Relaxed structures from a DFT study of B on Ga's site next to a vacancy of Ga in GaAs (F-43m)

They can include metastable forms, forms that only their symmetry keeps from distorting, and reference structures, such as a clean host or a free molecule. Many lattices were held, and may come from another functional. Learned potentials proposed many of the starting structures, and made any amorphous part.

A supercell with the defect (108 As, 1 B and 106 Ga atoms, charge -3), relaxed in r2SCAN:
215
Lattice="0 0 -17.0037 17.0042 0 0 0 -17.0043 0" pbc="T T T"
Ga 5.663 -11.344 -17
Ga 14.326 -2.731 -16.986
Ga 11.377 0 -17.001
Ga 2.757 -14.244 -16.914
As 1.254 -15.738 -15.753
As 15.763 -1.23 -15.748
As 7.07 -15.595 -15.596
As 12.796 -15.594 -15.591
As 4.244 -12.759 -15.596
As 9.923 -12.759 -15.589
As 15.593 -12.786 -15.592
As 1.414 -9.922 -15.591
As 7.088 -9.917 -15.59
As 12.76 -9.918 -15.592
As 4.245 -7.077 -15.589
As 9.927 -7.075 -15.594
As 15.598 -7.036 -15.633
As 1.4 -4.207 -15.595
As 7.073 -4.242 -15.593
As 12.816 -4.22 -15.643
As 4.151 -1.413 -15.645
As 9.928 -1.415 -15.593
Ga 2.748 -16.909 -14.252
Ga 16.909 -2.749 -14.25
Ga 0.082 -14.247 -14.248
Ga 5.656 -14.17 -14.17
Ga 11.363 -14.194 -14.193
Ga 14.192 -11.358 -14.192
Ga 2.833 -11.346 -14.17
Ga 8.506 -11.341 -14.175
Ga 5.664 -8.497 -14.176
Ga 11.342 -8.501 -14.177
Ga 17.002 -8.478 -14.2
Ga 8.5 -5.656 -14.179
Ga 2.807 -5.638 -14.197
Ga 14.175 -5.647 -14.185
Ga 5.604 -2.806 -14.226
Ga 11.376 -2.834 -14.197
Ga 14.249 -0.091 -14.244
Ga 8.498 -0.003 -14.18
As 4.24 -15.595 -12.763
As 9.922 -15.59 -12.758
As 15.591 -15.592 -12.789
As 1.408 -12.762 -12.762
As 7.087 -12.754 -12.754
As 12.76 -12.758 -12.758
As 4.25 -9.916 -12.754
As 9.922 -9.919 -12.755
As 15.59 -9.914 -12.767
As 1.414 -7.076 -12.761
As 7.084 -7.079 -12.756
As 12.758 -7.08 -12.761
As 4.238 -4.241 -12.764
As 9.927 -4.244 -12.767
As 15.593 -4.238 -12.765
As 1.406 -1.405 -12.796
As 7.061 -1.421 -12.776
As 12.763 -1.41 -12.762
Ga 14.193 -14.193 -11.357
Ga 2.806 -2.807 -11.366
Ga 17.002 0 -11.369
Ga 5.66 -16.998 -11.347
Ga 2.833 -14.169 -11.347
Ga 8.506 -14.175 -11.34
Ga 0.006 -11.342 -11.341
Ga 5.666 -11.337 -11.338
Ga 11.344 -11.344 -11.343
Ga 2.827 -8.496 -11.341
Ga 8.501 -8.5 -11.341
Ga 14.175 -8.503 -11.344
Ga 5.658 -5.655 -11.346
Ga 11.337 -5.662 -11.343
Ga 16.995 -5.654 -11.347
Ga 8.496 -2.828 -11.348
Ga 14.171 -2.834 -11.348
Ga 11.345 -0.009 -11.343
As 1.414 -15.591 -9.923
As 7.087 -15.59 -9.918
As 12.76 -15.592 -9.918
As 4.25 -12.753 -9.917
As 9.923 -12.756 -9.918
As 15.591 -12.767 -9.914
As 1.413 -9.911 -9.912
As 7.085 -9.918 -9.919
As 12.757 -9.922 -9.921
As 4.247 -7.078 -9.919
As 9.919 -7.083 -9.92
As 15.589 -7.083 -9.92
As 1.416 -4.245 -9.925
As 7.074 -4.245 -9.915
As 12.754 -4.249 -9.918
As 4.245 -1.417 -9.925
As 9.926 -1.421 -9.913
As 15.588 -1.415 -9.924
Ga -0.001 -14.201 -8.478
Ga 5.665 -14.175 -8.498
Ga 11.343 -14.178 -8.499
Ga 2.828 -11.34 -8.497
Ga 8.503 -11.34 -8.5
Ga 14.176 -11.346 -8.501
Ga -0.001 -8.485 -8.484
Ga 5.663 -8.5 -8.502
Ga 11.339 -8.504 -8.503
Ga 2.825 -5.658 -8.496
Ga 8.499 -5.662 -8.503
Ga 14.172 -5.666 -8.502
Ga 5.641 -2.83 -8.484
Ga 11.362 -2.83 -8.478
Ga 17.002 -2.83 -8.502
Ga 2.829 0 -8.503
Ga 8.507 -0.002 -8.498
Ga 14.181 -0.006 -8.489
As 4.247 -15.588 -7.08
As 9.929 -15.595 -7.073
As 1.415 -12.76 -7.078
As 7.086 -12.756 -7.08
As 12.761 -12.763 -7.077
As 4.247 -9.917 -7.08
As 9.92 -9.921 -7.082
As 15.59 -9.922 -7.081
As 1.409 -7.055 -7.056
As 7.081 -7.082 -7.082
As 12.754 -7.086 -7.084
As 15.587 -4.252 -7.084
As 9.921 -4.249 -7.082
As 1.415 -1.417 -7.082
As 7.084 -1.418 -7.083
As 15.601 -15.634 -7.036
As 4.21 -4.24 -7.049
As 12.798 -1.429 -7.04
Ga 8.503 -14.178 -5.656
Ga 16.997 -11.35 -5.652
Ga 5.661 -11.344 -5.657
Ga 11.34 -11.345 -5.661
Ga 2.826 -8.495 -5.66
Ga 8.5 -8.503 -5.662
Ga 14.173 -8.504 -5.664
Ga 5.654 -5.661 -5.663
Ga 11.343 -5.663 -5.663
Ga 8.505 -2.83 -5.66
Ga 5.658 -0.009 -5.659
Ga 11.369 -17.002 -5.644
Ga 2.811 -14.194 -5.643
Ga 14.178 -14.189 -5.643
Ga 0.002 -5.616 -5.617
Ga 2.777 -2.822 -5.601
Ga 14.25 -2.829 -5.591
Ga 0.016 -0.064 -5.578
As 15.588 -7.084 -4.252
As 1.406 -15.592 -4.216
As 7.076 -15.591 -4.243
As 12.824 -15.648 -4.213
As 4.242 -12.762 -4.244
As 9.931 -12.769 -4.242
As 15.599 -12.771 -4.233
As 1.417 -9.923 -4.247
As 7.076 -9.915 -4.245
As 12.757 -9.92 -4.248
As 9.922 -7.083 -4.249
As 4.21 -7.047 -4.242
As 7.083 -4.249 -4.249
As 12.759 -4.248 -4.249
As 4.239 -1.408 -4.242
As 9.927 -1.417 -4.245
As 1.261 -4.111 -4.113
As 15.757 -1.584 -4.07
Ga 5.607 -14.224 -2.809
Ga 11.381 -14.2 -2.83
Ga 2.81 -11.362 -2.811
Ga 14.174 -11.352 -2.831
Ga 8.5 -11.348 -2.828
Ga -0.001 -8.502 -2.83
Ga 5.643 -8.482 -2.832
Ga 11.363 -8.48 -2.829
Ga 8.505 -5.66 -2.831
Ga 2.778 -5.6 -2.824
Ga 14.25 -5.591 -2.83
B 0.06 -2.847 -2.843
Ga 5.649 -2.834 -2.834
Ga 11.367 -2.815 -2.814
Ga 2.68 -0.152 -2.78
Ga 8.502 -0.004 -2.826
Ga 14.334 -16.993 -2.724
Ga 16.919 -14.256 -2.745
As 15.753 -4.07 -1.582
As 1.07 -1.516 -1.528
As 4.154 -15.642 -1.418
As 9.929 -15.594 -1.415
As 1.411 -12.789 -1.409
As 7.065 -12.775 -1.423
As 12.773 -12.771 -1.405
As 4.246 -9.922 -1.419
As 9.93 -9.915 -1.42
As 15.59 -9.924 -1.415
As 1.415 -7.08 -1.418
As 7.083 -7.082 -1.418
As 12.798 -7.04 -1.429
As 4.233 -4.235 -1.408
As 9.926 -4.245 -1.418
As 7.073 -1.415 -1.416
As 12.795 -1.413 -1.412
As 15.785 -15.765 -1.223
Ga 2.675 -2.769 -0.152
Ga 14.26 -14.256 -0.086
Ga 0.014 -5.579 -0.063
Ga 8.5 -14.181 -0.004
Ga 0 -11.369 0
Ga 11.35 -11.348 -0.01
Ga 2.829 -8.501 -0.001
Ga 8.508 -8.498 -0.005
Ga 14.181 -8.49 -0.006
Ga 5.654 -5.656 -0.013
Ga 11.366 -5.647 0.001
Ga 8.501 -2.826 -0.004
Ga 5.614 -0.006 -0.008
